Relaxed point defects in Lu2O3 (C2/m)

Each is one defect in a periodic cell, named by the atoms that it adds and removes. Nearby atoms may have rearranged, and its site needn't be the most stable one. Unless it was free, the lattice is the bulk crystal's, which may come from another functional.

One interstitial Cl atom (ClLu30O45, charge +1), loosely relaxed in r2SCAN:
76
Lattice="5.3652 1.6934 8.2721 1.5123 6.7735 -8.2759 -6.8775 8.4668 0.0038" pbc="T T T"
Lu -3.012 11.829 -7.196
Lu 0.544 8.67 -6.449
O -4.15 13.562 -5.997
O 0.611 6.801 -5.427
O -1.591 8.543 -5.278
O 0.588 10.425 -5.313
O -2.017 11.865 -5.143
Lu 2.61 6.804 -4.275
Lu -4.217 11.916 -4.345
Lu -1.093 6.789 -4.015
Lu -1.086 10.239 -3.986
Lu -1.135 13.538 -4.021
O -3.445 13.56 -3.165
O 3.476 8.476 -3.139
O 0.929 3.63 -2.96
O -3.748 10.187 -3.001
O 0.911 6.826 -2.848
O 0.964 10.127 -2.817
O -1.388 8.52 -2.367
O -1.331 15.128 -2.378
O -1.359 5.146 -2.33
O -1.35 11.795 -2.326
Lu -5.784 10.299 -1.932
Lu 0.674 5.144 -1.507
Lu 0.682 8.473 -1.519
Lu 0.741 11.79 -1.49
Lu -2.478 6.773 -1.175
Lu 4.372 8.399 -1.179
Lu -2.498 13.485 -1.181
Lu -2.409 10.158 -1.102
O 2.394 5.022 -0.283
O -4.463 6.812 -0.274
O 2.418 8.47 -0.272
O 2.52 11.792 -0.29
O -4.437 10.175 -0.196
O -0.598 16.25 -0.131
O -0.101 3.552 0.012
O 0.047 6.82 0.028
O -0.048 10.138 -0.036
O 0.097 13.403 0.01
Cl 0.442 0.556 0.11
O 4.323 6.645 0.213
O 4.519 10.079 0.226
O -2.484 5.123 0.28
O -2.383 8.446 0.267
O -2.463 11.839 0.291
Lu 2.393 6.751 1.111
Lu 2.519 10.143 1.139
Lu 2.389 3.399 1.185
Lu -4.266 8.408 1.249
Lu -0.711 5.173 1.493
Lu -0.646 8.481 1.518
Lu -0.69 11.797 1.486
Lu 5.845 6.668 1.752
O 1.384 11.752 2.324
O 1.221 1.806 2.409
O 1.361 5.159 2.354
O 1.411 8.486 2.35
O -0.941 6.847 2.847
O -0.928 10.133 2.847
O -0.911 13.359 2.88
O 3.741 6.772 2.966
O 3.422 3.37 3.142
O -3.455 8.47 3.186
Lu 1.104 6.747 4.031
Lu 1.06 10.138 3.996
Lu 1.163 3.415 4.058
Lu 4.229 5.058 4.265
Lu -2.618 10.165 4.288
O 2.031 5.103 5.146
O 1.943 8.462 5.083
O -0.557 6.652 5.41
O -0.571 10.047 5.433
O 4.238 3.386 5.919
Lu -0.802 8.303 6.696
Lu 3.077 5.07 7.18

One interstitial Cl atom (ClLu30O45, atomic moments summing to 0.9 μB), loosely relaxed in r2SCAN:
76
Lattice="5.3652 1.6934 8.2721 1.5123 6.7735 -8.2759 -6.8775 8.4668 0.0038" pbc="T T T"
Cl 1.475 6.801 -8.208
Lu -3.001 11.8 -7.058
Lu 0.555 8.635 -6.47
O -4.193 13.516 -5.871
O 0.582 6.791 -5.371
O 0.569 10.381 -5.292
O -1.648 8.524 -5.231
O -2.019 11.847 -5.057
Lu 2.579 6.777 -4.227
Lu -4.264 11.907 -4.224
Lu -1.123 6.76 -3.976
Lu -1.178 13.553 -3.976
Lu -1.102 10.204 -3.926
O 3.436 8.471 -3.111
O -3.432 13.568 -3.073
O -3.755 10.177 -3.012
O 0.925 3.503 -2.808
O 0.897 6.788 -2.789
O 0.938 10.144 -2.767
O -1.354 5.126 -2.283
O -1.397 8.505 -2.305
O -1.379 11.783 -2.277
O -1.279 15.199 -2.292
Lu -5.876 10.137 -1.759
O -4.228 8.323 -1.531
Lu 0.675 8.462 -1.48
Lu 0.681 5.106 -1.439
Lu 0.683 11.816 -1.434
Lu 4.396 8.475 -1.181
Lu -2.566 6.827 -1.148
Lu -2.596 10.096 -1.076
Lu -2.402 13.523 -1.086
O 2.436 8.47 -0.272
O 2.452 5.103 -0.228
O 2.465 11.846 -0.24
O -4.535 6.701 -0.092
O -4.554 10.293 -0.072
O -0.043 13.46 0.039
O -0.135 3.537 0.085
O 0.038 6.811 0.06
O 0.059 10.133 0.054
O 4.446 6.796 0.241
O -2.507 5.14 0.327
O 4.441 10.14 0.269
O -2.482 11.828 0.324
O -2.451 8.464 0.384
Lu 2.453 6.797 1.146
Lu 2.376 3.462 1.226
Lu -4.443 8.486 1.219
Lu 2.442 10.15 1.153
Lu -0.747 5.172 1.531
Lu -0.669 8.462 1.528
Lu -0.715 11.79 1.518
Lu 5.886 6.641 1.807
O 1.185 1.754 2.426
O 1.328 5.183 2.368
O 1.397 8.467 2.353
O 1.348 11.75 2.385
O -1.002 10.116 2.788
O -0.984 6.84 2.89
O 3.769 6.725 2.989
O -0.932 13.347 2.959
O 3.366 3.402 3.19
O -3.555 8.44 3.187
Lu 1.067 6.706 4.023
Lu 1.04 10.119 4.036
Lu 1.116 3.403 4.09
Lu -2.703 10.149 4.236
Lu 4.228 5.042 4.352
O 1.989 8.36 4.991
O 1.991 5.09 5.174
O -0.764 10.085 5.244
O -0.561 6.668 5.45
O 4.144 3.387 5.99
Lu -0.666 8.409 6.612
Lu 3.018 5.109 7.221

One interstitial Na atom (Lu30NaO45, charge -1), loosely relaxed in r2SCAN:
76
Lattice="5.3652 1.6934 8.2721 1.5123 6.7735 -8.2759 -6.8775 8.4668 0.0038" pbc="T T T"
Lu -3.015 11.836 -7.147
Lu 0.783 8.537 -6.705
O -4.295 13.569 -6.033
O 0.574 10.248 -5.412
O 0.538 6.992 -5.25
O -2.036 11.87 -5.152
O -1.991 8.465 -5.112
Lu 2.681 6.809 -4.204
Lu -4.212 11.832 -4.212
Lu -1.054 13.555 -4.061
Lu -1.149 10.186 -4.039
Lu -1.181 6.857 -3.87
O 3.573 8.452 -3.115
O -3.442 10.134 -3.122
O -3.356 13.569 -3.135
O 0.956 3.47 -2.815
O 0.984 6.775 -2.779
O 0.963 10.023 -2.843
O -1.327 5.12 -2.26
O -1.344 8.435 -2.263
O -1.346 11.76 -2.342
O -1.074 15.231 -2.252
Lu 0.733 1.778 -1.476
Lu 0.766 5.107 -1.496
Lu 0.706 11.719 -1.521
Lu 0.72 8.433 -1.441
Lu -2.478 6.771 -1.062
Lu 4.603 8.524 -1.113
Lu -2.448 10.117 -1.14
Lu -2.285 13.505 -1.146
O 2.551 5.104 -0.297
O -4.569 6.781 -0.345
O 2.557 8.442 -0.319
O 2.445 11.849 -0.288
O -4.412 10.161 -0.237
O -0.044 13.212 -0.109
O -0.067 0.377 0.025
O 0.084 3.448 0.03
O 0.087 6.758 0.037
O 0.068 10.063 0.038
Na 0.091 15.259 -0.004
O -2.497 5.089 0.305
O 4.611 6.771 0.305
O -2.47 8.435 0.329
O 4.416 10.224 0.303
O -2.457 11.819 0.252
Lu 2.46 6.777 1.076
Lu -4.522 8.486 1.144
Lu 2.41 10.144 1.114
Lu 2.451 3.4 1.151
Lu -0.667 5.044 1.44
Lu -0.713 11.88 1.475
Lu -0.753 8.45 1.675
Lu 5.68 6.828 2.111
O 1.396 8.41 2.245
O 1.395 5.132 2.293
O 1.334 11.842 2.297
O 1.331 1.729 2.359
O -1.02 6.608 2.722
O -0.998 10.264 2.735
O -0.957 13.41 2.955
O 3.697 6.802 3.072
O -3.506 8.432 3.107
O 3.419 3.381 3.151
Lu 1.023 6.783 3.892
Lu 1.046 10.126 3.915
Lu 1.159 3.379 4.055
Lu -2.549 10.097 4.226
Lu 4.205 5.009 4.357
O 1.985 5.107 5.107
O 1.882 8.44 5.226
O -0.549 6.427 5.309
O -0.563 10.431 5.364
O 4.034 3.464 5.995
Lu -0.366 8.422 6
Lu 2.9 5.114 7.137

One interstitial Na atom (Lu30NaO45, atomic moments summing to 0.6 μB), loosely relaxed in r2SCAN:
76
Lattice="5.3652 1.6934 8.2721 1.5123 6.7735 -8.2759 -6.8775 8.4668 0.0038" pbc="T T T"
Lu -3.036 11.826 -7.15
Lu 0.792 8.542 -6.711
O -4.294 13.564 -6.02
O 0.574 10.251 -5.407
O 0.542 6.984 -5.265
O -2.028 11.864 -5.159
O -1.982 8.464 -5.108
Lu 2.675 6.801 -4.208
Lu -4.223 11.844 -4.212
Lu -1.104 13.522 -4.061
Lu -1.142 10.184 -4.035
Lu -1.15 6.852 -3.88
O 3.559 8.454 -3.112
O -3.439 10.14 -3.128
O -3.349 13.567 -3.134
O 0.951 3.476 -2.811
O 0.98 6.767 -2.788
O 0.961 10.045 -2.846
O -1.336 5.129 -2.267
O -1.338 8.429 -2.273
O -1.341 11.773 -2.346
O -1.054 15.229 -2.285
Lu 0.754 5.108 -1.484
Lu 0.743 8.438 -1.472
Lu -6.142 10.236 -1.485
Lu 0.709 11.745 -1.522
Lu -2.47 6.766 -1.064
Lu 4.605 8.52 -1.109
Lu -2.449 10.122 -1.145
Lu -2.288 13.502 -1.133
O 2.546 5.107 -0.294
O -4.584 6.778 -0.341
O 2.557 8.438 -0.308
O 2.447 11.84 -0.284
O -4.418 10.165 -0.243
O -0.047 13.192 -0.065
O -0.057 0.375 0.016
O 0.054 3.471 0.035
O 0.068 6.768 0.031
O 0.056 10.057 0.019
Na 0.074 15.249 -0.006
O -2.507 5.101 0.315
O 4.618 6.771 0.303
O -2.49 8.434 0.309
O 4.422 10.217 0.301
O -2.463 11.813 0.256
Lu 2.437 3.402 1.142
Lu 2.471 6.774 1.076
Lu -4.529 8.49 1.144
Lu 2.425 10.14 1.112
Lu -0.697 5.071 1.482
Lu -0.724 8.445 1.549
Lu -0.735 11.836 1.503
Lu 5.686 6.809 2.114
O 1.383 5.139 2.3
O 1.397 8.404 2.268
O 1.325 11.825 2.305
O 1.337 1.729 2.361
O -0.99 6.709 2.756
O -0.975 10.156 2.764
O -0.96 13.388 2.963
O 3.426 3.384 3.142
O 3.697 6.797 3.075
O -3.495 8.436 3.124
Lu 1.074 6.756 3.905
Lu 1.096 10.16 3.916
Lu 1.154 3.379 4.051
Lu -2.6 10.136 4.223
Lu 4.208 5.014 4.363
O 1.985 5.103 5.113
O 1.854 8.447 5.23
O -0.549 6.478 5.304
O -0.563 10.414 5.337
O 4.034 3.455 5.986
Lu -0.329 8.442 6.035
Lu 2.908 5.117 7.154

One interstitial Na atom (Lu60NaO90, charge +1), relaxed in r2SCAN:
151
Lattice="-5.3652 8.4668 -8.2721 -5.3652 -8.4668 -8.2721 -13.7549 0 0.0076" pbc="T T T"
O -20.055 -0.003 -16.265
Lu -22.062 -0.025 -15.396
Lu -18.338 -0.006 -14.999
O -9.405 -1.699 -14.224
O -16.284 0.015 -14.21
O -9.43 1.655 -14.235
O -18.547 -1.692 -13.69
O -11.679 -0.022 -13.694
O -18.553 1.711 -13.715
O -14.187 -1.692 -13.4
O -21.045 0.002 -13.417
O -14.133 1.695 -13.432
Lu -9.619 -3.388 -12.537
Lu -16.489 -1.687 -12.512
Lu -9.621 -0.002 -12.523
Lu -16.487 1.695 -12.511
Lu -9.593 3.398 -12.514
Lu -13.375 -3.388 -12.306
Lu -20.248 -1.69 -12.288
Lu -13.379 0.003 -12.282
Lu -20.268 1.713 -12.317
Lu -13.358 3.388 -12.282
O -8.842 -5.077 -11.392
O -15.72 -3.387 -11.376
O -8.841 -1.698 -11.392
O -15.683 0.007 -11.387
O -8.814 1.693 -11.402
O -15.684 3.393 -11.397
O -8.821 5.08 -11.35
O -18.194 -5.092 -11.1
O -11.324 -3.388 -11.134
O -18.194 -1.684 -11.1
O -11.318 0.007 -11.114
O -18.204 1.709 -11.125
O -11.307 3.388 -11.104
O -18.192 5.079 -11.104
O -13.584 -5.074 -10.572
O -20.451 -3.388 -10.584
O -13.584 -1.7 -10.572
O -20.473 -0.002 -10.598
O -13.576 1.69 -10.586
O -20.458 3.399 -10.57
O -13.568 5.079 -10.587
Lu -18.431 -6.802 -9.818
Lu -11.509 -5.078 -9.83
Lu -18.394 -3.388 -9.814
Lu -11.509 -1.697 -9.83
Lu -18.431 0.026 -9.819
Lu -11.522 1.698 -9.8
Lu -18.398 3.38 -9.783
Lu -11.516 5.079 -9.797
Lu -18.398 6.779 -9.783
Lu -14.664 -6.772 -9.39
Lu -7.815 -5.08 -9.43
Lu -14.679 -3.388 -9.441
Lu -7.815 -1.695 -9.43
Lu -14.663 -0.004 -9.39
Lu -7.795 1.694 -9.414
Lu -14.661 3.386 -9.405
Lu -14.661 6.773 -9.405
Lu -7.815 5.08 -9.35
O -16.691 -6.831 -8.576
O -16.69 0.056 -8.577
O -9.808 -5.078 -8.534
O -16.687 -3.388 -8.514
O -9.808 -1.697 -8.534
O -9.8 1.687 -8.534
O -16.672 3.394 -8.536
O -9.813 5.08 -8.508
O -16.672 6.765 -8.535
O -12.25 -6.766 -8.277
O -12.24 -3.387 -8.285
O -12.25 -0.009 -8.277
O -5.395 1.704 -8.283
O -12.242 3.38 -8.257
O -5.383 5.079 -8.276
O -12.242 6.778 -8.257
O -19.064 -5.104 -8.233
O -19.064 -1.671 -8.233
O -7.816 -6.763 -8.021
O -7.799 -3.388 -8.025
O -7.816 -0.012 -8.021
O -14.69 1.695 -7.993
O -7.831 3.377 -7.986
O -14.686 5.079 -7.995
O -7.831 6.782 -7.985
O -14.74 -5.067 -7.945
O -14.74 -1.708 -7.945
Lu -16.9 -5.183 -7.216
Lu -16.899 -1.592 -7.217
Lu -9.808 -6.777 -7.128
Lu -9.794 -3.387 -7.129
Lu -9.808 0.002 -7.128
Lu -16.697 1.717 -7.125
Lu -9.838 3.38 -7.118
Lu -16.692 5.079 -7.124
Lu -9.838 6.78 -7.117
Lu -12.883 -5.121 -6.794
Lu -12.884 -1.654 -6.794
Lu -6.139 -6.796 -6.715
Lu -6.119 -3.387 -6.71
Lu -6.139 0.021 -6.715
Lu -12.973 1.698 -6.727
Lu -6.093 3.389 -6.745
Lu -12.965 5.08 -6.729
Lu -6.093 6.77 -6.745
Na -15.162 -3.388 -6.496
O -4.052 -3.388 -5.973
O -4.065 0.037 -5.963
O -4.04 3.39 -5.952
O -10.89 -5.073 -5.934
O -10.89 -1.702 -5.934
O -10.919 1.676 -5.938
O -10.921 5.079 -5.928
O -13.23 -3.387 -5.466
O -6.289 -5.088 -5.421
O -6.289 -1.686 -5.421
O -13.188 -0.019 -5.442
O -6.314 1.714 -5.422
O -13.182 3.384 -5.418
O -6.318 5.08 -5.44
O -8.755 -3.388 -5.163
O -8.767 -0.003 -5.16
O -15.751 -5.043 -5.119
O -15.751 -1.733 -5.119
O -15.68 1.689 -5.145
O -8.822 3.384 -5.128
O -15.682 5.079 -5.135
Lu -4.257 1.693 -4.251
Lu -11.131 -3.387 -4.249
Lu -4.228 -1.706 -4.242
Lu -11.122 -0.003 -4.239
Lu -11.124 3.38 -4.24
Lu -7.993 -1.697 -4.01
Lu -14.903 -0.023 -4.045
Lu -8.014 1.689 -4.01
Lu -14.883 3.381 -4.016
Lu -14.88 -3.387 -3.852
O -10.319 -1.701 -3.124
O -3.449 -0.002 -3.129
O -10.318 1.686 -3.115
O -12.839 -0.018 -2.852
O -5.942 -1.697 -2.832
O -5.954 1.684 -2.842
O -15.093 -1.706 -2.298
O -8.211 0.002 -2.313
O -15.107 1.694 -2.326
Lu -6.157 -0.007 -1.528
Lu -2.43 -0.002 -1.141
O -4.435 0.005 -0.262
O -0.03 -0.012 -0.011

One interstitial Cu atom (CuLu30O45, charge +3, atomic moments summing to 1.9 μB), loosely relaxed in r2SCAN:
76
Lattice="5.3652 1.6934 8.2721 1.5123 6.7735 -8.2759 -6.8775 8.4668 0.0038" pbc="T T T"
Lu -3.198 11.81 -7.227
Lu 0.744 8.504 -6.693
O -4.091 13.557 -5.972
O 0.603 6.801 -5.423
O 0.604 10.243 -5.449
O -1.819 8.509 -5.171
O -1.92 12.044 -5.233
Lu 2.617 6.766 -4.258
Lu -4.266 11.88 -4.24
Lu -1.101 10.219 -4.062
Lu -1.098 6.8 -4.025
Lu -1.106 13.559 -3.784
O 3.464 8.449 -3.174
O -3.365 10.206 -3.174
O -3.471 13.556 -3.079
O 0.929 3.397 -2.85
O 0.934 6.787 -2.861
O 0.929 10.173 -2.868
O -1.34 8.47 -2.253
O -1.321 11.866 -2.323
O -1.329 15.249 -2.345
O -1.331 5.115 -2.239
Lu 0.773 5.1 -1.566
Lu 0.758 8.474 -1.568
Lu -6.186 10.188 -1.535
Lu 0.743 11.84 -1.533
Lu -2.431 6.789 -1.195
Lu 4.436 8.5 -1.171
Lu -2.393 10.156 -1.152
Lu -2.472 13.549 -1.089
O -4.456 6.782 -0.301
O 2.449 8.509 -0.265
O -4.403 10.175 -0.319
O 2.49 11.859 -0.296
O 2.433 5.073 -0.218
O -0.046 3.412 -0.026
O 0.104 6.797 0.026
O -6.823 8.488 0.026
O -0.045 10.168 -0.042
O 0.049 13.536 0.021
O 4.44 6.799 0.222
O 4.463 10.173 0.252
O -2.431 11.847 0.255
O -2.493 5.265 0.474
O -2.497 8.319 0.465
Lu -4.711 8.536 1.035
Lu 2.455 6.803 1.14
Lu 2.474 3.375 1.151
Lu 2.496 10.182 1.152
Lu -0.536 5.044 1.434
Lu -0.546 8.543 1.439
Lu 6.066 6.784 1.586
Lu -0.76 11.845 1.567
Cu -2.783 6.79 1.815
O 1.333 1.719 2.314
O 1.334 11.847 2.32
O 1.387 5.123 2.39
O 1.392 8.473 2.37
O -1.051 6.793 2.767
O -0.916 10.118 2.832
O -0.919 13.534 2.852
O -3.433 8.302 3.041
O 3.51 3.373 3.099
O 3.548 6.791 3.105
Lu 1.143 3.404 4.036
Lu 1.13 10.188 4.033
Lu 1.193 6.779 4.058
Lu 4.255 5.072 4.25
Lu -2.615 10.144 4.222
O 1.953 8.49 5.13
O 1.972 5.096 5.168
O -0.559 6.784 5.41
O -0.58 10.185 5.427
O 4.022 3.398 5.942
Lu -0.813 8.497 6.74
Lu 2.995 5.104 7.153

One interstitial Cu atom (CuLu30O45, charge -1), loosely relaxed in r2SCAN:
76
Lattice="5.3652 1.6934 8.2721 1.5123 6.7735 -8.2759 -6.8775 8.4668 0.0038" pbc="T T T"
Lu -2.763 11.957 -7.081
Lu 0.765 8.528 -6.739
O -4.105 13.534 -5.934
O 0.576 6.814 -5.441
O 0.553 10.235 -5.448
O -1.863 8.486 -5.159
O -2.052 11.734 -4.941
Lu 2.641 6.76 -4.266
Lu -4.229 11.828 -4.257
Lu -1.126 6.765 -4.009
Lu -1.102 10.124 -3.977
Lu -1.171 13.508 -3.943
O 3.263 8.491 -3.057
O -3.506 10.118 -3.068
O -3.431 13.533 -3.103
O 0.924 3.371 -2.852
O 0.926 6.723 -2.858
O 0.94 10.215 -2.859
O -1.309 5.061 -2.379
O -1.267 8.478 -2.3
O -1.323 11.856 -2.272
O -1.377 15.266 -2.327
Lu 0.836 8.465 -1.636
Lu -6.14 10.146 -1.558
Lu 0.712 5.043 -1.523
Lu 0.745 11.873 -1.503
Lu 4.414 8.462 -1.175
Lu -2.376 6.781 -1.061
Lu -2.439 10.194 -1.147
Lu -2.415 13.55 -1.095
O -4.439 6.755 -0.389
O 2.45 5.093 -0.27
O -4.443 10.178 -0.286
O 2.466 11.89 -0.263
O 2.436 8.492 -0.243
O 0.068 3.357 -0.003
O 0.051 6.798 -0.024
O -6.817 8.458 0.035
O 0.088 10.214 -0.003
O -0.112 13.569 -0.036
O -2.335 4.92 0.118
O 4.448 10.144 0.23
O 4.416 6.806 0.255
O -2.403 8.606 0.271
O -2.465 11.856 0.298
Lu 2.387 3.388 1.124
Lu 2.427 6.784 1.138
Lu -4.586 8.449 1.062
Lu 2.461 10.216 1.143
Lu -0.519 8.577 1.41
Lu -0.758 5.198 1.538
Lu -0.695 11.883 1.508
Lu 6.102 6.788 1.562
Cu -2.586 7.151 1.875
O 1.294 1.715 2.322
O 1.326 5.113 2.312
O 1.435 8.522 2.329
O 1.335 11.858 2.335
O -0.929 10.17 2.806
O -0.953 13.532 2.835
O -0.758 6.945 2.924
O 3.403 3.376 3.133
O 3.503 6.769 3.082
O -3.557 8.524 3.222
Lu 1.104 3.407 3.982
Lu 1.16 6.81 4.044
Lu 1.132 10.157 4.025
Lu 4.244 5.075 4.232
Lu -2.607 10.162 4.225
O 1.924 5.077 5.106
O 2.003 8.492 5.138
O -0.582 10.121 5.414
O -0.568 6.773 5.46
O 4.041 3.331 5.914
Lu -0.844 8.451 6.754
Lu 2.916 5.024 7.064

One interstitial P atom (Lu30O45P, charge -1), loosely relaxed in r2SCAN:
76
Lattice="5.3652 1.6934 8.2721 1.5123 6.7735 -8.2759 -6.8775 8.4668 0.0038" pbc="T T T"
Lu -2.709 11.792 -7.072
Lu 0.938 8.465 -6.844
P -4 13.548 -5.815
O 0.768 10.061 -5.396
O -1.32 11.79 -5.369
O 0.472 7.018 -5.305
O -2.039 8.524 -5.064
Lu 2.428 6.92 -4.054
Lu -0.922 10.098 -4.068
Lu -4.441 11.761 -4.066
Lu -1.051 13.543 -4.018
Lu -1.205 6.842 -3.933
O -3.403 13.565 -3.223
O 3.537 8.473 -3.092
O -3.849 10.097 -2.864
O 1.001 10.026 -2.816
O 0.808 3.442 -2.729
O 0.833 6.782 -2.674
O -1.375 11.68 -2.515
O -1.397 5.087 -2.349
O -1.361 8.533 -2.34
O -1.37 15.217 -2.324
Lu -6.047 10.041 -1.588
Lu 0.76 11.805 -1.612
Lu 0.568 5.071 -1.356
Lu 0.624 8.493 -1.35
Lu -2.468 10.204 -1.175
Lu -2.447 13.518 -1.172
Lu -2.446 6.813 -1.146
Lu 4.505 8.489 -1.086
O -0.399 13.181 -0.474
O 2.411 5.07 -0.283
O -4.334 6.88 -0.267
O 2.462 8.495 -0.256
O 2.434 11.891 -0.265
O -4.459 10.197 -0.194
O 6.694 8.584 -0.109
O 0.005 3.418 0.084
O 0.056 6.796 0.127
O 0.113 10.186 0.092
O -2.32 5.1 0.18
O 4.377 6.739 0.244
O -2.285 8.538 0.189
O -2.481 11.81 0.324
O 4.413 10.208 0.364
Lu 2.298 6.782 1.107
O 0.595 14.582 1.091
Lu 2.424 3.429 1.18
Lu -4.196 8.599 1.2
Lu 2.384 10.176 1.175
Lu -0.606 11.992 1.422
Lu -0.805 5.078 1.699
Lu -0.81 8.561 1.721
Lu 5.613 6.87 1.922
O 1.432 1.653 2.391
O 1.343 5.125 2.373
O 1.319 8.479 2.359
O 1.416 11.958 2.397
O -0.798 6.81 2.94
O -0.836 10.366 2.884
O -1.047 13.456 2.948
O 3.613 6.809 3.03
O -2.903 8.515 2.954
O 3.386 3.388 3.202
Lu 1.209 3.368 4.042
Lu 1.101 6.793 4.083
Lu 1.09 10.151 4.069
Lu 4.181 5.063 4.338
Lu -2.557 10.163 4.309
O 1.987 8.47 5.12
O 1.894 5.084 5.195
O -0.55 6.804 5.491
O -0.621 9.964 5.5
O 4.072 3.415 5.983
Lu -0.949 8.359 7.084
Lu 2.939 5.059 7.165

One interstitial P atom (Lu30O45P, charge +1), loosely relaxed in r2SCAN:
76
Lattice="5.3652 1.6934 8.2721 1.5123 6.7735 -8.2759 -6.8775 8.4668 0.0038" pbc="T T T"
Lu -2.915 11.864 -7.165
Lu 0.784 8.453 -6.746
O -3.882 13.548 -6.022
O 0.592 6.708 -5.528
O 0.597 10.105 -5.415
O -1.766 11.83 -5.159
O -1.87 8.4 -5.147
Lu 2.671 6.681 -4.266
P 0.785 4.525 -4.167
Lu -3.787 11.854 -4.216
Lu -1.031 6.673 -4.042
Lu -1.063 10.064 -3.98
Lu -1.049 13.592 -3.985
O 3.455 8.424 -3.138
O -3.316 10.099 -3.113
O -3.183 13.593 -3.129
O 1.059 3.426 -2.891
O 0.996 6.753 -2.777
O 0.928 10.103 -2.826
O -1.461 5.107 -2.257
O -1.314 8.363 -2.344
O -1.311 11.816 -2.304
O -1.205 15.302 -2.304
Lu 0.722 8.45 -1.496
Lu -6.194 10.19 -1.509
Lu 0.746 11.826 -1.548
Lu 0.593 5.151 -1.351
Lu -2.498 6.79 -1.175
Lu 4.461 8.466 -1.165
Lu -2.381 10.175 -1.11
Lu -2.342 13.567 -1.096
O 2.463 5.088 -0.325
O 2.459 8.481 -0.261
O -4.421 10.18 -0.312
O -4.462 6.795 -0.245
O 2.442 11.844 -0.249
O -6.85 8.526 -0.064
O -0.024 3.403 -0.013
O -0.032 10.185 0.003
O 0.023 13.517 0
O 0.06 6.772 0.062
O -2.424 8.462 0.239
O -2.441 5.111 0.277
O 4.454 6.794 0.306
O 4.444 10.157 0.258
O -2.44 11.871 0.306
Lu 2.397 3.394 1.1
Lu 2.391 6.779 1.116
Lu -4.388 8.502 1.146
Lu 2.46 10.151 1.164
Lu -0.512 15.309 1.262
Lu -0.749 8.513 1.546
Lu -0.675 11.872 1.503
Lu -0.803 5.074 1.633
O 1.324 1.657 2.302
O 1.291 5.05 2.297
O 1.293 8.537 2.323
O 1.365 11.906 2.36
O -0.905 6.817 2.84
O -0.939 10.222 2.821
O -1.059 13.611 2.845
O 3.342 3.356 3.101
O -3.338 8.489 3.098
O 3.197 6.832 3.171
Lu 1.082 3.305 4.003
Lu 1.05 6.796 3.982
Lu 1.118 10.199 3.994
Lu 3.834 5.086 4.236
Lu -2.639 10.196 4.243
O 1.813 5.063 5.156
O 1.562 8.49 5.287
O -0.617 6.717 5.415
O -0.594 10.314 5.367
O 4.002 3.457 5.933
Lu -0.577 8.526 6.527
Lu 2.913 5.088 7.174

One interstitial P atom (Lu30O45P, charge +3), loosely relaxed in r2SCAN:
76
Lattice="5.3652 1.6934 8.2721 1.5123 6.7735 -8.2759 -6.8775 8.4668 0.0038" pbc="T T T"
Lu -2.878 11.98 -7.112
Lu 0.602 8.515 -6.594
O -4.15 13.532 -5.947
O 0.617 6.735 -5.435
O 0.61 10.29 -5.429
O -1.582 8.493 -5.272
O -1.96 11.891 -5.039
Lu 2.56 6.739 -4.245
Lu -4.229 11.817 -4.247
Lu -1.074 6.75 -4.036
Lu -1.097 10.185 -4.007
Lu -1.211 13.457 -3.746
O -3.354 10.133 -3.121
O -3.438 13.541 -3.076
O 3.062 8.455 -2.971
O 0.887 6.693 -2.886
O 0.897 10.261 -2.881
O 0.943 3.358 -2.834
O -1.387 15.308 -2.44
O -1.319 5.078 -2.314
O -1.254 8.488 -2.171
O -1.327 11.867 -2.228
Lu 0.949 8.478 -1.726
Lu 0.76 5.055 -1.539
Lu -6.208 10.178 -1.524
Lu 0.799 11.898 -1.53
Lu -2.374 6.772 -1.198
Lu 4.391 8.482 -1.192
Lu -2.389 10.165 -1.143
Lu -2.469 13.514 -1.024
O -4.446 6.822 -0.43
O -4.418 10.109 -0.298
O 2.427 5.023 -0.182
O 2.385 8.524 -0.156
O 2.492 11.938 -0.233
O 0.073 10.263 -0.062
O -0.076 13.576 -0.056
O -0.026 3.396 0.005
O 0.128 6.771 0.007
O -0.031 16.901 -0.03
O 4.406 6.805 0.204
O 4.47 10.163 0.188
O -2.393 5.136 0.264
O -2.449 11.803 0.33
O -2.396 8.392 0.619
Lu -4.995 8.467 0.951
Lu 2.439 3.305 1.168
Lu 2.456 6.761 1.158
Lu 2.551 10.255 1.161
Lu -0.26 8.607 1.255
Lu -0.603 5.063 1.423
Lu -0.639 11.851 1.488
Lu 5.999 6.694 1.611
P -2.782 7.41 1.868
O 1.25 1.659 2.335
O 1.306 5.219 2.438
O 1.399 11.843 2.361
O -1.376 6.995 2.515
O 1.454 8.458 2.453
O -0.864 10.098 2.756
O -0.931 13.44 2.867
O -3.374 8.396 3.018
O 3.611 6.733 3.075
O 3.378 3.325 3.167
Lu 1.111 3.425 4.027
Lu 1.116 10.17 4.045
Lu 1.302 6.779 4.117
Lu -2.478 10.167 4.204
Lu 4.267 5.024 4.262
O 2.072 8.52 5.109
O 1.946 5.076 5.212
O -0.593 6.793 5.276
O -0.558 10.169 5.417
O 4.033 3.309 5.879
Lu -0.874 8.444 6.711
Lu 2.98 5.112 7.154
